Relaxed structures from a DFT study of interstitial H in amorphous In-Ga oxide (In:Ga = 3:1)

They can include metastable forms and reference structures, such as a clean host or a free molecule. Learned potentials proposed many of the starting structures, and made any amorphous part.

A periodic cell (Ga18HIn54O108, charge +1), relaxed in HSE06:
181
Lattice="13.2457 0 0 0 13.2457 0 0 0 13.2457" pbc="T T T"
O 9.986 5 0.111
O 5.557 11.863 0.057
O 8.287 9.758 0.188
O 8.191 7.04 0.256
In 13.134 11.421 0.283
O 6.52 1.218 0.368
O 1.944 11.289 0.372
O 3.497 0.266 0.523
In 12.02 5.005 0.609
Ga 7.001 8.429 0.564
In 12.884 1.736 0.708
O 11.576 10.062 0.767
O 3.42 6.234 0.909
O 6.449 3.802 0.99
O 3.57 3.356 1.114
In 8.095 5.168 1.116
O 11.889 13.148 1.067
In 9.742 0.503 1.262
H 2.877 9.974 1.332
O 9.031 2.512 1.42
O 0.972 5.114 1.478
O 3.661 9.417 1.516
In 12.247 8.233 1.75
In 9.653 10.347 1.72
In 5.3 13.195 1.682
O 1.056 8.485 1.932
O 8.638 12.144 1.863
O 1.152 1.208 2.021
Ga 7.223 2.361 1.985
O 12.188 3.367 2.009
In 2.183 12.586 2.02
In 4.782 4.935 2.065
O 6.256 8.952 2.166
O 11.745 6.282 2.279
O 6.585 5.992 2.469
O 0.344 11.552 2.544
In 1.974 6.743 2.553
In 2.846 2.319 2.713
O 10.271 8.531 2.752
Ga 4.744 10.132 2.913
O 6.681 0.911 3.046
O 9.36 4.969 2.977
O 5.692 11.668 3.05
O 3.607 0.48 3.228
O 10.456 0.949 3.248
Ga 0.18 4.335 3.168
In 12.021 12.748 3.229
In 10.377 3.057 3.257
Ga 10.273 6.586 3.388
O 3.013 11.11 3.48
O 10.723 11.132 3.492
O 3.62 6.018 3.608
O 7.199 3.306 3.71
O 4.376 3.448 3.699
In 1.155 9.942 3.692
In 7.599 12.24 3.694
O 1.592 3.289 4.012
In 6.987 8.435 4.008
O 12.612 8.738 4.046
O 0.778 5.858 4.052
In 7.516 5.279 4.199
O 8.634 7.186 4.306
Ga 10.98 9.517 4.283
O 7.957 10.256 4.45
O 12.299 3.54 4.457
O 5.052 9.304 4.628
In 5.714 2.219 4.75
O 2.05 8.414 4.842
O 12.555 0.41 5.012
In 3.425 12.635 5.047
In 3.945 7.474 5.088
In 3.058 4.386 5.187
O 11.068 6.34 5.154
O 6.041 6.831 5.237
O 9.86 2.905 5.343
In 0.032 7.126 5.437
O 5.282 0.29 5.505
In 0.462 2.16 5.472
O 0.858 10.938 5.614
O 8.527 12.82 5.595
O 10.279 9.254 5.931
In 10.505 0.914 5.994
O 1.982 0.678 6.089
In 11.499 4.343 6.12
O 8.132 5.347 6.261
O 2.889 6.078 6.304
In 9.5 7.279 6.272
In 8.724 10.703 6.34
O 4.386 3.189 6.394
O 6.85 2.39 6.617
O 3.42 11.237 6.643
In 0.121 12.523 6.644
In 6.842 0.149 6.808
O 1.637 3.416 6.777
In 1.953 9.536 6.756
In 5.143 10.055 6.775
O 12.135 2.235 6.933
Ga 6.761 6.466 6.919
O 0.22 8.427 7.005
O 11.245 12.407 7
In 8.678 3.375 7.061
O 12.962 5.6 7.069
O 3.883 8.436 7.093
O 6.782 11.156 7.193
O 7.707 7.984 7.364
In 3.046 1.979 7.616
O 9.494 1.539 7.823
Ga 5.825 3.617 7.75
O 5.523 5.515 7.837
O 10.426 4.352 7.888
Ga 0.972 4.588 8.05
In 3.689 6.525 8.143
O 10.33 7.453 8.206
In 11.971 8.731 8.307
O 9.344 10.446 8.317
O 4.141 0.398 8.446
Ga 10.683 11.68 8.596
O 0.946 12.523 8.563
O 7.521 3.903 8.745
In 3.081 11.938 8.707
O 6.939 0.125 8.817
In 11.265 2.464 8.838
O 4.821 2.795 9.01
O 2.425 5.173 9.048
O 2.109 9.866 9.034
O 4.751 10.501 8.985
In 11.49 5.772 9.064
O 12.089 10.581 9.1
O 12.892 4.195 9.332
In 8.644 8.424 9.288
O 2.05 2.304 9.511
In 6.542 11.438 9.604
O 12.658 7.357 9.71
In 8.557 1.035 9.809
O 4.359 7.56 9.832
O 10.271 12.99 9.808
Ga 5.192 1.107 9.914
Ga 3.711 9.274 9.938
Ga 8.453 4.641 10.155
O 7.79 6.585 10.211
In 0.58 10.909 10.239
In 0.971 0.659 10.32
O 12.439 1.669 10.288
O 9.637 2.786 10.259
In 3.492 3.828 10.319
O 7.445 9.728 10.404
O 10.13 5.418 10.578
O 2.258 12.224 10.736
O 5.128 12.671 10.84
O 6.829 1.497 10.969
In 5.9 6.654 10.983
O 9.884 8.638 11.09
In 0.174 3.441 11.213
O 5.108 4.806 11.308
O 7.81 12.201 11.316
O 4.356 2.12 11.45
Ga 10.955 12.834 11.51
In 0.12 7.446 11.602
O 12.762 12.364 11.605
O 13.086 9.601 11.713
O 3.563 9.74 11.685
Ga 8.505 10.521 11.748
O 7.956 4.116 11.905
O 2.178 4 11.963
O 10.287 11.103 11.951
In 9.71 6.779 12.099
Ga 11.244 9.468 12.128
In 6.138 3.104 12.219
O -0.001 5.419 12.215
O 2.033 7.146 12.224
Ga 6.475 13.13 12.214
O 1.002 1.608 12.312
In 9.821 3.052 12.342
In 3.657 11.78 12.324
O 9.978 0.856 12.468
O 11.902 3.102 12.682
O 5.67 7.864 12.653
In 2.914 2.078 12.892
O 11.604 7.653 12.903
Ga 1.948 5.45 13.086
In 3.654 8.139 13.069

A periodic cell (Ga18HIn54O108, charge +1), relaxed in r2SCAN:
181
Lattice="13.2457 0 0 0 13.2457 0 0 0 13.2457" pbc="T T T"
O 8.206 6.949 0.026
O 5.587 11.827 0.017
O 10.026 4.969 0.101
Ga 7.237 8.47 0.344
In 13.028 11.402 0.257
O 6.476 1.212 0.377
O 1.859 11.187 0.374
O 3.46 0.181 0.496
In 12.064 5.031 0.567
In 12.863 1.735 0.702
O 11.431 10.063 0.726
O 3.51 6.164 0.902
O 6.477 3.805 1.004
O 3.649 3.276 1.106
In 8.121 5.178 1.076
O 11.866 13.142 1.058
In 9.705 0.411 1.192
H 1.451 9.144 1.199
O 9.031 2.453 1.374
O 1.008 5.209 1.472
In 12.105 8.241 1.684
In 5.271 13.12 1.671
O 0.993 8.569 1.842
In 9.298 10.175 1.814
O 8.517 12.117 1.841
O 1.16 1.193 1.98
Ga 7.224 2.309 1.962
O 12.219 3.383 1.976
O 3.775 8.802 2.002
O 7.344 9.104 2.049
In 2.115 12.533 1.991
In 4.836 4.892 2.071
O 11.793 6.255 2.299
O 6.617 6.057 2.457
In 2.159 6.85 2.553
O 0.266 11.508 2.558
In 2.854 2.285 2.71
O 10.249 8.439 2.774
O 9.367 4.941 2.946
O 6.636 0.856 3.038
O 5.594 11.505 2.98
Ga 0.203 4.41 3.131
Ga 4.408 10.127 3.091
O 3.587 0.418 3.212
O 10.388 0.909 3.24
In 10.381 3.028 3.204
In 11.909 12.677 3.217
Ga 10.29 6.535 3.399
O 10.593 11.067 3.486
O 2.874 11.133 3.565
O 7.214 3.265 3.677
O 4.389 3.406 3.689
O 3.686 5.947 3.651
In 7.49 12.177 3.707
In 1.048 10.003 3.831
In 6.996 8.39 3.927
O 1.589 3.302 3.975
O 0.867 5.924 3.997
O 12.612 8.702 3.979
In 7.521 5.246 4.19
O 8.649 7.129 4.33
Ga 10.965 9.468 4.263
O 12.318 3.573 4.422
O 7.882 10.243 4.54
O 5.091 9.263 4.646
In 5.713 2.17 4.722
O 2.076 8.421 4.788
O 12.537 0.37 4.967
In 3.965 7.442 5.107
In 3.408 12.665 5.098
In 3.048 4.38 5.177
O 11.102 6.301 5.152
O 6.051 6.793 5.217
O 9.851 2.906 5.302
In 0.432 2.14 5.406
In 0.035 7.063 5.442
O 5.334 0.203 5.465
O 8.53 12.813 5.564
O 0.817 10.909 5.73
In 10.44 0.867 5.927
O 10.315 9.204 5.929
O 1.954 0.677 6.078
In 11.466 4.288 6.108
O 8.118 5.316 6.277
O 2.82 6.078 6.319
In 9.495 7.239 6.27
In 8.781 10.698 6.344
O 4.351 3.16 6.379
O 6.816 2.383 6.581
O 3.45 11.19 6.637
In 0.06 12.544 6.676
In 6.895 0.166 6.807
O 1.601 3.39 6.757
In 1.971 9.484 6.803
In 5.208 10.018 6.788
O 12.117 2.141 6.917
Ga 6.749 6.455 6.92
O 11.177 12.332 6.933
In 8.652 3.348 7.05
O 0.227 8.371 6.996
O 12.935 5.539 7.098
O 3.908 8.404 7.1
O 6.823 11.172 7.268
O 7.678 7.989 7.354
In 2.988 1.981 7.629
Ga 5.786 3.603 7.724
O 9.409 1.482 7.764
O 5.488 5.499 7.814
O 10.407 4.282 7.887
Ga 0.946 4.52 8.065
In 3.653 6.506 8.163
O 10.339 7.371 8.183
In 11.956 8.689 8.312
O 9.414 10.352 8.305
O 4.078 0.397 8.436
Ga 10.706 11.63 8.583
O 0.961 12.529 8.562
O 7.469 3.853 8.74
In 3.087 11.894 8.701
O 6.822 0.197 8.821
In 11.218 2.363 8.825
O 4.761 2.795 8.988
In 11.514 5.711 9.035
O 4.744 10.442 8.999
O 12.175 10.579 9.006
O 2.371 5.153 9.079
O 2.118 9.797 9.068
O 12.846 4.036 9.32
In 8.663 8.409 9.265
O 1.946 2.335 9.546
In 6.511 11.446 9.563
O 12.735 7.287 9.667
O 10.243 13.002 9.682
In 8.5 0.985 9.841
Ga 5.176 1.101 9.882
O 4.355 7.511 9.871
Ga 3.72 9.227 9.996
Ga 8.441 4.585 10.128
O 9.595 2.737 10.231
O 7.812 6.555 10.156
In 0.967 0.614 10.331
O 12.268 1.408 10.338
In 3.492 3.835 10.34
In 0.595 10.863 10.254
O 7.529 9.803 10.362
O 10.157 5.298 10.543
O 2.288 12.176 10.723
O 5.107 12.657 10.819
O 10.089 8.522 10.9
O 6.779 1.524 10.986
In 5.947 6.65 11.016
In 0.234 3.439 11.208
O 7.833 12.344 11.23
O 5.107 4.814 11.337
Ga 11.159 13.091 11.295
O 4.321 2.101 11.428
In 0.147 7.458 11.585
Ga 8.649 10.721 11.57
O 10.44 11.183 11.647
O 12.871 12.37 11.577
O 13.071 9.59 11.741
O 3.595 9.702 11.749
O 7.952 4.11 11.899
O 2.217 4.011 12.008
In 9.799 6.726 11.994
Ga 11.184 9.497 12.091
In 6.112 3.11 12.239
O 0.043 5.421 12.153
Ga 6.439 13.149 12.19
O 0.986 1.615 12.283
In 9.83 3.043 12.325
In 3.636 11.742 12.327
O 10.02 0.857 12.406
O 2.021 7.26 12.415
O 11.933 3.106 12.629
O 5.747 7.947 12.649
In 2.906 2.038 12.899
O 11.621 7.598 12.901
Ga 1.995 5.486 13.101
O 8.548 9.726 13.102
In 3.763 8.192 13.24

A periodic cell (Ga18HIn54O108, charge +1), relaxed in HSE06:
181
Lattice="13.2457 0 0 0 13.2457 0 0 0 13.2457" pbc="T T T"
O 8.224 6.927 0.03
In 3.768 8.198 0.005
O 5.547 11.834 0.012
O 10.031 4.949 0.086
In 13.017 11.427 0.265
O 6.462 1.199 0.365
Ga 7.244 8.439 0.352
O 1.833 11.226 0.376
O 3.451 0.191 0.499
In 12.054 5.014 0.591
In 12.871 1.739 0.698
O 11.461 10.06 0.708
O 3.51 6.168 0.92
O 6.474 3.787 0.98
O 3.622 3.281 1.119
In 8.123 5.15 1.06
O 11.891 13.152 1.069
In 9.723 0.415 1.195
H 1.456 9.1 1.232
O 9.023 2.44 1.383
O 1.021 5.192 1.499
In 12.1 8.25 1.673
In 5.259 13.122 1.66
In 9.286 10.174 1.806
O 8.54 12.122 1.849
O 0.986 8.536 1.865
O 1.173 1.212 1.957
Ga 7.218 2.302 1.953
O 12.223 3.382 1.985
O 3.769 8.845 1.98
In 2.106 12.546 1.996
In 4.832 4.883 2.072
O 7.359 9.067 2.057
O 11.778 6.276 2.277
O 6.621 6.005 2.438
In 2.142 6.819 2.565
O 0.276 11.524 2.591
In 2.85 2.289 2.72
O 10.255 8.451 2.759
O 9.379 4.934 2.936
O 6.62 0.856 3.027
O 5.594 11.517 2.966
Ga 0.216 4.394 3.15
Ga 4.402 10.145 3.093
O 3.566 0.423 3.213
O 10.416 0.918 3.208
In 10.384 3.02 3.209
In 11.914 12.684 3.23
Ga 10.289 6.538 3.393
O 10.61 11.071 3.453
O 2.871 11.148 3.579
O 7.202 3.266 3.668
O 4.387 3.405 3.695
O 3.682 5.953 3.653
In 7.487 12.19 3.691
In 7.009 8.413 3.949
In 1.049 10.013 3.852
O 1.6 3.298 3.999
O 0.841 5.929 4.008
O 12.61 8.717 3.994
In 7.538 5.246 4.166
Ga 10.96 9.482 4.244
O 8.656 7.129 4.324
O 12.326 3.563 4.431
O 7.867 10.267 4.525
O 5.085 9.275 4.643
In 5.721 2.183 4.725
O 2.081 8.437 4.801
O 12.536 0.378 4.984
O 11.103 6.3 5.15
In 3.967 7.453 5.099
In 3.402 12.683 5.099
In 3.068 4.374 5.186
O 6.064 6.827 5.205
O 9.867 2.885 5.305
In 0.436 2.144 5.431
In 0.007 7.072 5.439
O 5.315 0.231 5.47
O 8.512 12.809 5.569
O 0.8 10.893 5.755
O 10.266 9.222 5.884
In 10.461 0.877 5.969
O 1.949 0.679 6.086
In 11.477 4.282 6.109
O 8.116 5.293 6.239
O 2.872 6.071 6.309
In 9.517 7.259 6.262
In 8.743 10.697 6.335
O 4.356 3.152 6.383
O 6.823 2.379 6.585
O 3.427 11.211 6.641
In 0.069 12.54 6.68
In 6.875 0.155 6.797
O 1.609 3.386 6.771
In 1.964 9.478 6.807
In 5.164 10.039 6.785
O 12.123 2.164 6.931
Ga 6.77 6.44 6.892
In 8.657 3.347 7.043
O 0.238 8.345 7.007
O 11.204 12.363 6.96
O 12.935 5.522 7.107
O 3.896 8.414 7.097
O 6.788 11.158 7.248
O 7.725 7.944 7.356
In 2.997 1.986 7.633
Ga 5.795 3.601 7.727
O 9.426 1.5 7.772
O 5.501 5.499 7.786
O 10.414 4.281 7.875
Ga 0.948 4.511 8.08
In 3.675 6.501 8.153
O 10.38 7.388 8.17
O 9.395 10.359 8.272
O 4.066 0.403 8.447
In 12.019 8.655 8.372
Ga 10.696 11.612 8.574
O 0.956 12.533 8.567
O 7.484 3.873 8.725
In 3.074 11.905 8.708
O 6.838 0.172 8.805
In 11.221 2.372 8.833
O 4.768 2.796 8.99
In 11.503 5.697 9.029
O 4.728 10.459 9.006
O 12.163 10.561 9.009
O 2.395 5.147 9.063
O 2.108 9.813 9.07
O 12.852 4.036 9.35
In 8.679 8.405 9.26
O 1.956 2.334 9.541
In 6.502 11.444 9.566
O 12.747 7.231 9.697
O 10.2 12.961 9.691
In 8.496 0.982 9.824
Ga 5.168 1.101 9.885
O 4.346 7.524 9.856
Ga 3.706 9.239 9.998
Ga 8.414 4.62 10.13
O 9.606 2.716 10.231
O 7.78 6.564 10.152
In 0.583 10.886 10.25
In 0.962 0.631 10.327
O 12.253 1.363 10.312
In 3.498 3.835 10.339
O 7.546 9.81 10.334
O 10.132 5.32 10.525
O 2.275 12.189 10.725
O 5.099 12.661 10.814
O 10.084 8.507 10.902
O 6.774 1.518 10.964
In 5.923 6.66 11.006
In 0.251 3.471 11.236
O 7.809 12.329 11.244
O 5.125 4.809 11.307
Ga 11.154 13.093 11.276
O 4.322 2.114 11.436
In 0.158 7.45 11.607
Ga 8.64 10.715 11.573
O 12.857 12.361 11.582
O 13.07 9.568 11.687
O 10.428 11.168 11.653
O 3.596 9.702 11.755
O 7.961 4.089 11.887
O 2.228 4.032 12.004
In 9.817 6.723 12.005
Ga 11.199 9.498 12.07
In 6.124 3.103 12.218
O 0.049 5.424 12.205
Ga 6.42 13.14 12.187
O 0.993 1.645 12.27
In 9.842 3.033 12.303
In 3.612 11.745 12.33
O 10.046 0.858 12.421
O 2.023 7.259 12.44
O 11.943 3.101 12.629
O 5.747 7.923 12.659
In 2.911 2.045 12.903
O 11.624 7.607 12.892
Ga 2.002 5.486 13.124
O 8.525 9.723 13.109

A periodic cell (Ga18HIn54O108, charge +1), relaxed in r2SCAN:
181
Lattice="13.2457 0 0 0 13.2457 0 0 0 13.2457" pbc="T T T"
O 5.584 11.845 0.009
O 10.003 5.029 0.104
In 3.694 8.14 0.178
In 13.085 11.376 0.247
Ga 7.186 8.505 0.328
O 1.933 11.324 0.254
O 6.533 1.204 0.384
O 3.521 0.283 0.526
In 12.047 5.012 0.592
In 12.859 1.727 0.695
O 11.479 10.052 0.72
O 3.468 6.136 0.936
O 6.482 3.804 1.011
O 11.877 13.132 1.045
O 3.661 3.3 1.117
In 8.093 5.215 1.06
In 9.726 0.405 1.188
O 9.056 2.453 1.38
O 0.998 5.111 1.497
In 12.239 8.22 1.701
In 5.315 13.142 1.688
In 9.368 10.143 1.787
O 8.559 12.085 1.809
O 1.062 8.473 1.894
O 1.175 1.192 1.955
Ga 7.251 2.326 1.973
O 12.184 3.341 1.981
O 7.419 9.065 2.042
In 2.154 12.544 1.972
In 4.824 4.895 2.099
O 4.003 8.785 2.089
O 11.828 6.224 2.314
O 6.61 6.068 2.447
O 0.311 11.495 2.485
In 2.035 6.78 2.612
In 2.863 2.28 2.703
O 10.328 8.423 2.755
O 9.365 4.951 2.928
O 5.674 11.538 2.99
O 6.68 0.868 3.053
Ga 4.49 10.173 3.124
O 3.603 0.418 3.219
In 10.362 3.008 3.208
Ga 0.181 4.34 3.15
In 11.947 12.653 3.195
O 10.388 0.874 3.254
Ga 10.314 6.535 3.385
O 2.917 11.129 3.531
O 10.627 11.052 3.478
O 7.21 3.283 3.683
O 4.38 3.408 3.701
O 3.645 5.938 3.652
In 1.126 9.889 3.652
In 7.579 12.183 3.687
In 7.006 8.4 3.923
O 1.581 3.24 3.988
O 0.85 5.805 4.101
O 12.634 8.687 4.062
In 7.538 5.261 4.182
O 8.665 7.143 4.312
Ga 10.995 9.462 4.275
O 12.296 3.511 4.429
O 7.91 10.242 4.531
In 5.706 2.177 4.724
O 5.127 9.289 4.696
O 2.1 8.395 4.804
O 12.544 0.346 4.955
In 3.982 7.44 5.09
In 3.381 12.658 5.095
In 3.008 4.382 5.177
O 11.099 6.284 5.153
O 6.06 6.793 5.199
O 9.835 2.899 5.3
In 0.431 2.109 5.431
O 5.292 0.231 5.489
In 0.023 7.062 5.46
O 0.866 10.911 5.596
O 8.525 12.812 5.572
In 10.441 0.859 5.91
O 10.319 9.206 5.939
O 1.949 0.661 6.107
In 11.471 4.281 6.104
O 8.127 5.329 6.276
O 2.845 6.082 6.324
In 9.499 7.239 6.258
In 8.772 10.688 6.346
O 4.34 3.175 6.386
O 6.812 2.387 6.577
O 3.454 11.189 6.645
In 0.055 12.472 6.626
In 1.966 9.495 6.725
In 6.874 0.166 6.797
O 1.586 3.394 6.767
In 5.213 10.011 6.795
O 12.103 2.128 6.914
Ga 6.753 6.466 6.911
O 11.168 12.315 6.911
In 8.651 3.347 7.046
O 0.247 8.371 7.016
O 12.92 5.544 7.119
O 3.907 8.413 7.128
O 7.672 8.012 7.328
O 6.806 11.182 7.281
In 2.994 1.993 7.629
Ga 5.785 3.61 7.715
O 9.407 1.477 7.756
O 5.5 5.504 7.802
O 10.408 4.272 7.881
Ga 0.944 4.53 8.076
In 3.67 6.5 8.163
O 10.325 7.369 8.183
In 11.961 8.66 8.312
O 9.358 10.383 8.319
O 4.079 0.411 8.449
O 0.931 12.503 8.543
Ga 10.677 11.637 8.565
O 7.469 3.841 8.738
In 3.078 11.909 8.677
O 6.821 0.208 8.818
In 11.219 2.355 8.821
O 4.774 2.811 8.996
In 11.492 5.701 9.039
O 12.125 10.563 8.976
O 2.376 5.161 9.085
O 2.085 9.803 9.054
O 4.728 10.459 9.053
O 12.844 4.045 9.332
In 8.647 8.402 9.253
O 1.958 2.343 9.545
In 6.534 11.448 9.556
O 12.716 7.271 9.688
O 10.255 13.012 9.677
In 8.51 1.003 9.817
Ga 5.194 1.12 9.878
O 4.349 7.514 9.895
Ga 3.67 9.191 9.89
Ga 8.408 4.618 10.123
O 7.756 6.559 10.102
O 9.609 2.743 10.226
In 0.536 10.916 10.18
In 0.97 0.633 10.321
O 12.278 1.424 10.342
In 3.514 3.861 10.345
O 7.509 9.781 10.367
O 10.121 5.328 10.544
O 2.296 12.191 10.692
O 5.131 12.679 10.822
O 10.077 8.546 10.901
O 6.798 1.525 10.991
In 5.961 6.699 11.11
In 0.227 3.446 11.214
O 7.851 12.32 11.217
Ga 11.155 13.083 11.3
O 4.331 2.117 11.436
O 5.124 4.841 11.363
In 0.15 7.452 11.599
Ga 8.671 10.687 11.552
O 10.456 11.175 11.645
O 12.877 12.375 11.563
O 13.124 9.603 11.71
O 3.375 9.703 11.744
O 7.953 4.103 11.893
H 2.421 9.773 11.925
O 2.217 4.027 11.997
In 9.777 6.76 12.004
Ga 11.217 9.492 12.098
In 6.117 3.112 12.25
O 0.058 5.428 12.199
Ga 6.493 13.159 12.192
O 0.987 1.63 12.279
In 9.82 3.057 12.317
In 3.668 11.937 12.304
O 10.025 0.863 12.402
O 2.061 7.252 12.369
O 11.918 3.124 12.632
O 5.635 8.124 12.629
In 2.897 2.1 12.9
O 11.62 7.618 12.893
Ga 1.971 5.484 13.116
O 7.998 6.908 13.087
O 8.559 9.696 13.089

A periodic cell (Ga18HIn54O108, charge +1), relaxed in HSE06:
181
Lattice="13.2457 0 0 0 13.2457 0 0 0 13.2457" pbc="T T T"
O 5.54 11.853 0.001
O 10.016 4.987 0.086
In 3.721 8.122 0.183
Ga 7.209 8.473 0.341
O 1.905 11.356 0.258
In 13.069 11.403 0.262
O 6.518 1.191 0.371
O 3.509 0.291 0.524
In 12.041 4.995 0.615
In 12.868 1.73 0.688
O 11.501 10.048 0.702
O 6.484 3.786 0.986
O 3.474 6.136 0.953
O 3.634 3.306 1.134
In 8.104 5.18 1.053
O 11.898 13.146 1.06
In 9.743 0.41 1.195
O 9.048 2.437 1.398
O 1.008 5.11 1.526
In 12.232 8.224 1.691
In 5.301 13.145 1.675
In 9.362 10.145 1.778
O 8.584 12.092 1.825
O 1.189 1.212 1.93
O 1.038 8.46 1.932
Ga 7.244 2.319 1.968
O 12.192 3.34 1.988
In 2.142 12.556 1.975
In 4.82 4.886 2.104
O 4.001 8.829 2.057
O 7.429 9.045 2.052
O 11.807 6.242 2.293
O 6.611 6.016 2.434
O 0.315 11.511 2.509
In 2.017 6.774 2.63
In 2.858 2.284 2.715
O 10.334 8.435 2.744
O 9.375 4.944 2.923
O 6.661 0.869 3.041
O 5.666 11.553 2.978
Ga 4.48 10.189 3.123
O 3.581 0.422 3.215
O 10.414 0.882 3.235
In 10.367 2.999 3.212
Ga 0.195 4.33 3.167
In 11.949 12.661 3.21
Ga 10.31 6.54 3.382
O 10.644 11.054 3.448
O 2.909 11.143 3.539
O 7.195 3.285 3.676
O 4.377 3.406 3.708
O 3.636 5.944 3.65
In 1.118 9.893 3.663
In 7.566 12.195 3.674
In 7.022 8.423 3.942
O 1.589 3.241 4.009
O 0.824 5.816 4.111
O 12.628 8.696 4.091
In 7.552 5.26 4.161
O 8.67 7.141 4.309
Ga 10.99 9.472 4.26
O 12.303 3.505 4.438
O 7.883 10.268 4.526
In 5.715 2.191 4.729
O 5.12 9.3 4.689
O 2.117 8.413 4.801
O 12.548 0.352 4.969
In 3.987 7.448 5.078
In 3.379 12.676 5.09
In 3.026 4.378 5.183
O 11.094 6.279 5.155
O 6.071 6.828 5.19
O 9.848 2.879 5.302
O 5.279 0.256 5.491
In 0.434 2.112 5.451
In 13.23 7.062 5.46
O 0.844 10.894 5.617
O 8.507 12.808 5.575
In 10.456 0.867 5.945
O 10.263 9.221 5.894
O 1.951 0.666 6.105
In 11.477 4.272 6.105
O 8.122 5.306 6.24
O 2.893 6.078 6.309
In 9.517 7.257 6.255
In 8.735 10.687 6.338
O 4.345 3.175 6.392
O 6.816 2.386 6.585
O 3.43 11.21 6.643
In 0.063 12.468 6.628
In 1.959 9.488 6.715
In 6.858 0.158 6.789
O 1.594 3.389 6.777
In 5.169 10.035 6.78
O 12.109 2.147 6.926
Ga 6.771 6.451 6.886
O 11.193 12.343 6.936
In 8.655 3.346 7.041
O 0.265 8.337 7.028
O 12.917 5.521 7.131
O 3.894 8.427 7.123
O 7.722 7.961 7.341
O 6.773 11.167 7.268
In 3.004 1.996 7.626
Ga 5.792 3.613 7.719
O 9.42 1.49 7.761
O 5.51 5.511 7.786
O 10.414 4.269 7.871
Ga 0.943 4.513 8.092
In 3.68 6.497 8.146
O 10.374 7.387 8.172
O 9.349 10.382 8.286
In 12.035 8.625 8.377
O 4.065 0.416 8.457
O 0.927 12.511 8.543
Ga 10.672 11.616 8.556
O 7.484 3.87 8.724
In 3.061 11.921 8.677
O 6.83 0.184 8.804
In 11.22 2.357 8.826
O 4.78 2.811 8.998
In 11.484 5.685 9.033
O 12.124 10.545 8.978
O 2.396 5.152 9.066
O 2.072 9.824 9.053
O 4.709 10.478 9.055
In 8.672 8.402 9.253
O 12.849 4.037 9.363
O 1.965 2.344 9.534
In 6.521 11.446 9.557
O 12.734 7.211 9.721
O 10.207 12.966 9.685
In 8.504 0.997 9.802
Ga 5.185 1.119 9.879
O 4.325 7.529 9.873
Ga 3.651 9.21 9.882
Ga 8.378 4.66 10.126
O 7.731 6.576 10.119
O 9.623 2.712 10.224
In 0.527 10.939 10.184
In 0.966 0.654 10.313
O 12.257 1.363 10.311
In 3.515 3.856 10.34
O 7.531 9.795 10.339
O 10.098 5.346 10.523
O 2.282 12.211 10.69
O 5.117 12.685 10.82
O 10.08 8.525 10.906
O 6.79 1.52 10.969
In 5.918 6.702 11.065
In 0.249 3.484 11.243
O 7.822 12.309 11.229
O 5.136 4.835 11.327
Ga 11.153 13.09 11.278
O 4.331 2.131 11.443
In 0.164 7.445 11.623
Ga 8.662 10.692 11.556
O 10.446 11.161 11.645
O 12.862 12.364 11.575
O 13.122 9.58 11.663
O 3.377 9.7 11.745
O 7.963 4.085 11.878
H 2.427 9.748 11.937
O 2.231 4.049 11.997
In 9.809 6.748 12.018
Ga 11.23 9.495 12.078
In 6.13 3.109 12.227
O 0.066 5.43 12.249
Ga 6.468 13.153 12.188
O 0.995 1.661 12.262
In 9.838 3.045 12.289
In 3.64 11.948 12.305
O 10.052 0.864 12.421
O 2.064 7.255 12.403
O 11.934 3.116 12.627
O 5.662 8.061 12.641
In 2.904 2.11 12.906
O 11.632 7.622 12.888
Ga 1.98 5.484 13.145
O 8.534 9.71 13.096
O 8.087 6.907 13.155
